Relaxed structures: In0.6875Ga0.3125As/In0.625Al0.1875Ga0.1875As on In0.375Al0.625As(001)

Each layer is strained to the substrate's lattice, and an alloy is one quasirandom cell.

Bulk In0.6875Ga0.3125As, strained in its (001) plane (16 As, 5 Ga and 11 In atoms), relaxed in r2SCAN+rVV10:
32
Lattice="8.235 0 0 0 8.235 0 0 0 12.1719" pbc="T T T"
In 4.134 4.136 0.68
In 8.219 4.139 0.674
Ga 4.136 8.217 0.678
In 8.221 8.212 0.676
As 2.169 0 2.158
As 2.059 4.115 2.231
As 6.07 8.223 2.185
As 6.178 4.123 2.258
In 6.136 2.049 3.811
In 2.101 2.051 3.804
In 2.104 6.183 3.797
In 6.138 6.182 3.804
As 8.23 6.189 5.322
As 0.002 2.047 5.351
As 4.131 6.078 5.447
As 4.117 2.158 5.474
Ga 4.134 4.136 6.942
In 8.213 4.135 6.928
In 4.138 8.221 6.926
In 8.21 8.219 6.924
As 2.159 4.214 8.396
As 6.172 0.004 8.544
As 6.071 4.117 8.483
As 2.057 8.14 8.457
In 2.09 2.065 9.889
Ga 6.132 2.058 9.9
Ga 2.098 6.176 9.883
Ga 6.142 6.178 9.891
As 0.005 6.163 11.208
As 8.134 2.069 11.294
As 4.118 6.265 11.325
As 4.206 1.967 11.41

A superlattice of the two layers (5 Al, 48 As, 10 Ga and 33 In atoms), relaxed in r2SCAN:
96
Lattice="8.235 0 0 0 8.235 0 0 0 36.3292" pbc="T T T"
In 4.126 4.136 0.74
In 8.225 4.136 0.689
Ga 4.129 8.223 0.761
In 8.226 8.22 0.754
As 6.07 0.014 2.248
As 2.167 8.214 2.233
As 2.044 4.136 2.275
As 6.19 4.1 2.288
In 2.097 2.059 3.835
In 6.142 6.175 3.823
In 6.14 2.058 3.878
In 2.1 6.176 3.87
As 0.012 2.049 5.396
As 8.216 6.187 5.366
As 4.107 2.162 5.512
As 4.146 6.074 5.483
Ga 4.133 4.136 6.979
In 8.21 4.135 6.963
In 4.136 8.221 6.955
In 8.207 8.218 6.962
As 2.156 4.216 8.422
As 6.07 4.115 8.508
As 2.056 8.139 8.487
As 6.17 0.004 8.574
In 2.082 2.07 9.912
Ga 6.132 2.062 9.921
Ga 2.093 6.173 9.906
Ga 6.143 6.174 9.913
As 0.004 6.148 11.232
As 8.129 2.085 11.319
As 4.116 6.259 11.334
As 4.204 1.973 11.418
Ga 4.134 8.216 12.837
In 8.219 8.212 12.841
In 4.131 4.137 12.863
In 8.214 4.141 12.896
As 2.169 0.008 14.302
As 6.066 8.207 14.331
As 2.074 4.102 14.432
As 6.154 4.136 14.465
In 2.123 6.207 15.943
In 2.124 2.021 15.988
In 6.115 2.02 15.953
In 6.113 6.208 15.999
As 8.219 2.026 17.467
As 0.015 6.206 17.451
As 4.141 2.042 17.669
As 4.1 6.188 17.653
Ga 4.125 4.125 19.015
In 8.214 4.127 19.003
Al 4.126 8.222 19.034
In 8.214 8.223 19.069
As 2.157 4.099 20.448
As 2.173 0.018 20.473
As 6.064 4.212 20.514
As 6.048 8.133 20.541
In 6.108 2.063 22.005
In 2.134 6.169 22.016
Al 6.103 6.168 22.004
In 2.152 2.065 22.073
As 8.133 6.173 23.361
As 8.222 2.058 23.5
As 4.223 6.18 23.598
As 4.165 2.06 23.74
Ga 4.16 4.161 25.028
In 8.198 4.16 25.015
Al 4.153 8.198 25.034
In 8.192 8.189 25.018
As 2.166 4.131 26.422
As 2.162 8.223 26.43
As 6.072 4.216 26.544
As 6.063 8.133 26.552
In 2.152 2.066 28.017
In 6.111 2.063 28.016
In 2.133 6.171 28.019
Ga 6.103 6.169 28.019
As 8.136 6.157 29.364
As 0.004 2.077 29.482
As 4.218 6.178 29.605
As 4.146 2.066 29.724
Ga 4.162 4.16 31.04
In 8.193 4.158 31.034
Al 4.16 8.205 31.021
In 8.191 8.195 30.973
As 2.165 4.145 32.443
As 2.148 8.202 32.38
As 6.084 8.133 32.524
As 6.069 4.22 32.584
In 2.124 2.028 33.966
In 6.129 2.034 34.026
In 2.113 6.203 34.032
Al 6.125 6.207 34.034
As 8.138 6.196 35.424
As 0.027 2.043 35.494
As 4.218 6.283 35.581
As 4.105 1.958 35.651
